Relaxed structures: Y4RuCo

In Y4RuCo, a fraction x of the Co atoms was replaced by Ni. Every composition used one cell of 12 atoms with 2 of these sites, and the atoms and the lattice relaxed.

Y4RuCo (I422), relaxed in LDA (VASP):
{"group": "I422", "cell": {"a": 6.613, "c": 6.07}, "sites": [["Co", "2a", 0, 0, 0], ["Ru", "2b", 0, 0, 0.5], ["Y", "8j", 0.1812, 0.3188, 0.75]]}

Y4RuCo (I422), relaxed in MS0 (VASP):
{"group": "I422", "cell": {"a": 6.788, "c": 6.267}, "sites": [["Co", "2a", 0, 0, 0], ["Ru", "2b", 0, 0, 0.5], ["Y", "8j", 0.1839, 0.3161, 0.75]]}

Y4RuCo (I422), relaxed in BLYP (SIESTA):
{"group": "I422", "cell": {"a": 6.842, "c": 6.387}, "sites": [["Co", "2a", 0, 0, 0], ["Ru", "2b", 0, 0, 0.5], ["Y", "8j", 0.1832, 0.3168, 0.75]]}

Y8Ru2CoNi (P422), relaxed in PBEsol (our DFT code):
{"group": "P422", "cell": {"a": 6.726, "c": 6.11}, "sites": [["Co", "1d", 0.5, 0.5, 0.5], ["Ni", "1a", 0, 0, 0], ["Ru", "1b", 0, 0, 0.5], ["Ru", "1c", 0.5, 0.5, 0], ["Y", "8p", 0.1824, 0.3219, 0.7479]]}

Y8Ru2CoNi (P422), relaxed in LDA (VASP):
{"group": "P422", "cell": {"a": 6.643, "c": 6.047}, "sites": [["Co", "1d", 0.5, 0.5, 0.5], ["Ni", "1a", 0, 0, 0], ["Ru", "1b", 0, 0, 0.5], ["Ru", "1c", 0.5, 0.5, 0], ["Y", "8p", 0.1823, 0.3219, 0.7479]]}

Y8Ru2CoNi (P422), relaxed in MS0 (VASP):
{"group": "P422", "cell": {"a": 6.823, "c": 6.231}, "sites": [["Co", "1d", 0.5, 0.5, 0.5], ["Ni", "1a", 0, 0, 0], ["Ru", "1b", 0, 0, 0.5], ["Ru", "1c", 0.5, 0.5, 0], ["Y", "8p", 0.1848, 0.3197, 0.7479]]}

Y8Ru2CoNi (P422), relaxed in r2SCAN+rVV10 (our DFT code):
{"group": "P422", "cell": {"a": 6.79, "c": 6.185}, "sites": [["Co", "1d", 0.5, 0.5, 0.5], ["Ni", "1a", 0, 0, 0], ["Ru", "1b", 0, 0, 0.5], ["Ru", "1c", 0.5, 0.5, 0], ["Y", "8p", 0.1836, 0.321, 0.7479]]}

Y8Ru2CoNi (P422), relaxed in HSE03 (our DFT code):
{"group": "P422", "cell": {"a": 6.805, "c": 6.241}, "sites": [["Co", "1d", 0.5, 0.5, 0.5], ["Ni", "1a", 0, 0, 0], ["Ru", "1b", 0, 0, 0.5], ["Ru", "1c", 0.5, 0.5, 0], ["Y", "8p", 0.1857, 0.3205, 0.7472]]}

Y8Ru2CoNi (P422), relaxed in HSE06 (our DFT code):
{"group": "P422", "cell": {"a": 6.807, "c": 6.237}, "sites": [["Co", "1d", 0.5, 0.5, 0.5], ["Ni", "1a", 0, 0, 0], ["Ru", "1b", 0, 0, 0.5], ["Ru", "1c", 0.5, 0.5, 0], ["Y", "8p", 0.1859, 0.3206, 0.7472]]}

Y8Ru2CoNi (P422), relaxed in BLYP (SIESTA):
{"group": "P422", "cell": {"a": 6.872, "c": 6.359}, "sites": [["Co", "1d", 0.5, 0.5, 0.5], ["Ni", "1a", 0, 0, 0], ["Ru", "1b", 0, 0, 0.5], ["Ru", "1c", 0.5, 0.5, 0], ["Y", "8p", 0.1846, 0.32, 0.7476]]}

Y4RuNi (I422), relaxed in r2SCAN (our DFT code):
{"group": "I422", "cell": {"a": 6.852, "c": 6.171}, "sites": [["Ni", "2a", 0, 0, 0], ["Ru", "2b", 0, 0, 0.5], ["Y", "8j", 0.1806, 0.3194, 0.75]]}

Y4RuNi (I422), relaxed in PBEsol (our DFT code):
{"group": "I422", "cell": {"a": 6.762, "c": 6.069}, "sites": [["Ni", "2a", 0, 0, 0], ["Ru", "2b", 0, 0, 0.5], ["Y", "8j", 0.1793, 0.3207, 0.75]]}

Y4RuNi (I422), relaxed in LDA (VASP):
{"group": "I422", "cell": {"a": 6.677, "c": 6.005}, "sites": [["Ni", "2a", 0, 0, 0], ["Ru", "2b", 0, 0, 0.5], ["Y", "8j", 0.1793, 0.3207, 0.75]]}

Y4RuNi (I422), relaxed in r2SCAN+rVV10 (our DFT code):
{"group": "I422", "cell": {"a": 6.826, "c": 6.14}, "sites": [["Ni", "2a", 0, 0, 0], ["Ru", "2b", 0, 0, 0.5], ["Y", "8j", 0.1803, 0.3197, 0.75]]}

Y4RuNi (I422), relaxed in HSE03 (our DFT code):
{"group": "I422", "cell": {"a": 6.85, "c": 6.184}, "sites": [["Ni", "2a", 0, 0, 0], ["Ru", "2b", 0, 0, 0.5], ["Y", "8j", 0.1807, 0.3193, 0.75]]}

Y4RuNi (I422), relaxed in HSE06 (our DFT code):
{"group": "I422", "cell": {"a": 6.852, "c": 6.179}, "sites": [["Ni", "2a", 0, 0, 0], ["Ru", "2b", 0, 0, 0.5], ["Y", "8j", 0.1807, 0.3193, 0.75]]}

Y4RuNi (I422), relaxed in BLYP (SIESTA):
{"group": "I422", "cell": {"a": 6.902, "c": 6.326}, "sites": [["Ni", "2a", 0, 0, 0], ["Ru", "2b", 0, 0, 0.5], ["Y", "8j", 0.1813, 0.3187, 0.75]]}
